Relaxed structures from a DFT study of the etch step *PH + HI(g) → I (on 1 P) + *PH-H (HI splitting its H-I bond) on InP(100)-(2×2), ending in P dimers with one H each

They can include metastable forms and reference structures, such as a clean host or a free molecule. Learned potentials proposed many of the starting structures, and made any amorphous part.

A slab (H9IIn32P40), relaxed in r2SCAN+rVV10 with the first 36 atoms held:
82
Lattice="11.7716 0 0 0 11.7716 0 0 0 30" pbc="T T F"
H 9.888 3.954 6
H 4.827 4.875 6
H 4.002 9.84 6
H 10.712 10.761 6
P 0.841 0.858 6.992
P 7.988 2.084 6.992
P 6.727 6.744 6.992
P 2.102 7.97 6.992
P 9.548 3.659 7.342
P 5.167 5.169 7.342
P 3.662 9.545 7.342
P 11.052 11.055 7.342
In 8.865 0.208 8.516
In 11.735 2.735 8.516
In 6.096 2.969 8.502
In 8.619 5.86 8.502
In 2.979 6.093 8.516
In 5.849 8.621 8.516
In 0.21 8.854 8.502
In 2.733 11.746 8.502
P 4.414 1.471 9.81
P 10.3 7.357 9.81
P 1.471 4.414 9.851
P 7.357 10.3 9.851
P 7.357 4.414 10.139
P 1.471 10.3 10.139
P 10.3 1.471 10.177
P 4.414 7.357 10.177
In 0 0 11.48
In 5.886 0 11.48
In 2.943 2.943 11.48
In 8.829 2.943 11.48
In 0 5.886 11.48
In 5.886 5.886 11.48
In 2.943 8.829 11.48
In 8.829 8.829 11.48
P 4.469 4.343 12.948
P 10.245 4.486 12.946
P 10.355 10.229 12.947
P 4.359 10.372 12.946
P 1.544 1.415 12.955
P 7.285 1.528 12.958
P 7.429 7.303 12.954
P 1.4 7.412 12.959
In 0.007 2.96 14.24
In 2.936 5.868 14.247
In 5.899 8.853 14.243
In 8.82 11.752 14.247
In 2.972 0.01 14.594
In 5.857 2.936 14.598
In 8.85 5.89 14.59
In 11.746 8.823 14.593
P 10.302 1.471 15.612
P 4.428 7.353 15.608
P 1.476 4.406 15.657
P 7.355 10.304 15.661
P 7.358 4.414 16.138
P 1.47 10.305 16.134
P 4.414 1.469 16.191
P 10.288 7.364 16.179
In 11.698 0.253 17.346
In 8.887 2.679 17.337
In 0.198 5.781 17.35
In 5.831 6.147 17.348
In 3.051 8.615 17.317
In 2.683 2.998 17.385
In 8.561 8.896 17.386
In 6.138 11.701 17.39
P 11.035 3.64 18.536
P 3.683 5.159 18.516
P 5.169 9.545 18.55
P 9.551 11.056 18.531
P 2.117 6.723 18.785
P 7.996 0.851 18.896
P 0.829 2.087 18.9
P 6.721 7.975 18.909
H 10.699 3.975 19.869
H 3.985 4.918 19.88
H 4.797 9.828 19.885
H 9.899 10.745 19.867
H 2.732 7.186 20.56
I 3.649 7.564 21.993

A slab (H9IIn32P40), relaxed in r2SCAN+rVV10 with the first 36 atoms held:
82
Lattice="11.7716 0 0 0 11.7716 0 0 0 30" pbc="T T F"
H 9.888 3.954 6
H 4.827 4.875 6
H 4.002 9.84 6
H 10.712 10.761 6
P 0.841 0.858 6.992
P 7.988 2.084 6.992
P 6.727 6.744 6.992
P 2.102 7.97 6.992
P 9.548 3.659 7.342
P 5.167 5.169 7.342
P 3.662 9.545 7.342
P 11.052 11.055 7.342
In 8.865 0.208 8.516
In 11.735 2.735 8.516
In 6.096 2.969 8.502
In 8.619 5.86 8.502
In 2.979 6.093 8.516
In 5.849 8.621 8.516
In 0.21 8.854 8.502
In 2.733 11.746 8.502
P 4.414 1.471 9.81
P 10.3 7.357 9.81
P 1.471 4.414 9.851
P 7.357 10.3 9.851
P 7.357 4.414 10.139
P 1.471 10.3 10.139
P 10.3 1.471 10.177
P 4.414 7.357 10.177
In 0 0 11.48
In 5.886 0 11.48
In 2.943 2.943 11.48
In 8.829 2.943 11.48
In 0 5.886 11.48
In 5.886 5.886 11.48
In 2.943 8.829 11.48
In 8.829 8.829 11.48
P 10.281 4.466 12.941
P 10.355 10.23 12.942
P 4.376 10.337 12.94
P 1.523 1.458 12.963
P 7.29 1.523 12.95
P 4.462 4.35 12.959
P 7.385 7.323 12.958
P 1.407 7.406 12.966
In 8.822 11.751 14.245
In 0.054 3.025 14.331
In 2.937 5.868 14.274
In 5.837 8.809 14.327
In 8.864 5.902 14.506
In 2.957 11.76 14.515
In 5.864 2.928 14.582
In 11.744 8.828 14.594
P 10.315 1.479 15.607
P 7.351 10.292 15.656
P 1.507 4.499 15.81
P 4.34 7.327 15.761
P 4.43 1.392 16.107
P 7.432 4.396 16.055
P 10.253 7.342 16.109
P 1.489 10.334 16.074
In 11.71 0.224 17.315
In 8.919 2.683 17.339
In 2.696 2.846 17.31
In 5.989 6.137 17.271
In 8.6 8.891 17.355
In 6.142 11.678 17.386
In 0.17 5.902 17.488
In 2.927 8.63 17.466
P 9.566 11.047 18.513
P 11.073 3.651 18.563
P 5.166 9.509 18.566
P 8.009 0.841 18.884
P 0.846 2.068 18.886
P 6.746 7.961 18.888
I 4.507 4.346 19.028
P 1.07 7.756 18.951
H 9.921 10.723 19.843
H 10.716 3.901 19.91
H 4.886 9.829 19.916
H 1.743 5.478 20.512
P 2.118 6.838 20.68
H 1.053 7.089 21.59

A slab (H9IIn32P40), relaxed in r2SCAN+rVV10 with the first 36 atoms held:
82
Lattice="11.7716 0 0 0 11.7716 0 0 0 30" pbc="T T F"
H 9.888 3.954 6
H 4.827 4.875 6
H 4.002 9.84 6
H 10.712 10.761 6
P 0.841 0.858 6.992
P 7.988 2.084 6.992
P 6.727 6.744 6.992
P 2.102 7.97 6.992
P 9.548 3.659 7.342
P 5.167 5.169 7.342
P 3.662 9.545 7.342
P 11.052 11.055 7.342
In 8.865 0.208 8.516
In 11.735 2.735 8.516
In 6.096 2.969 8.502
In 8.619 5.86 8.502
In 2.979 6.093 8.516
In 5.849 8.621 8.516
In 0.21 8.854 8.502
In 2.733 11.746 8.502
P 4.414 1.471 9.81
P 10.3 7.357 9.81
P 1.471 4.414 9.851
P 7.357 10.3 9.851
P 7.357 4.414 10.139
P 1.471 10.3 10.139
P 10.3 1.471 10.177
P 4.414 7.357 10.177
In 0 0 11.48
In 5.886 0 11.48
In 2.943 2.943 11.48
In 8.829 2.943 11.48
In 0 5.886 11.48
In 5.886 5.886 11.48
In 2.943 8.829 11.48
In 8.829 8.829 11.48
P 10.279 4.469 12.942
P 10.355 10.228 12.942
P 4.379 10.334 12.939
P 1.52 1.462 12.96
P 7.289 1.522 12.951
P 4.463 4.35 12.959
P 7.389 7.32 12.962
P 1.406 7.405 12.966
In 8.821 11.749 14.244
In 0.051 3.024 14.331
In 2.934 5.864 14.273
In 5.837 8.804 14.327
In 8.872 5.904 14.518
In 2.96 11.765 14.503
In 5.867 2.931 14.582
In 11.738 8.821 14.594
P 10.308 1.48 15.606
P 7.354 10.285 15.657
P 1.507 4.493 15.809
P 4.332 7.327 15.762
P 4.431 1.391 16.101
P 7.431 4.398 16.06
P 10.268 7.335 16.129
P 1.481 10.347 16.056
In 11.703 0.228 17.313
In 8.922 2.688 17.344
In 2.69 2.834 17.305
In 5.976 6.131 17.276
In 2.927 8.666 17.443
In 8.602 8.885 17.357
In 6.147 11.685 17.377
In 0.205 5.901 17.514
P 9.563 11.045 18.513
P 11.078 3.648 18.565
P 5.165 9.519 18.561
P 8.008 0.841 18.884
P 0.846 2.059 18.887
P 6.735 7.962 18.888
I 4.502 4.324 19.027
P 1.105 7.776 18.956
H 9.921 10.727 19.844
H 10.725 3.895 19.913
H 4.878 9.842 19.909
H 3.431 7.104 20.453
P 2.068 6.78 20.687
H 1.879 7.885 21.564
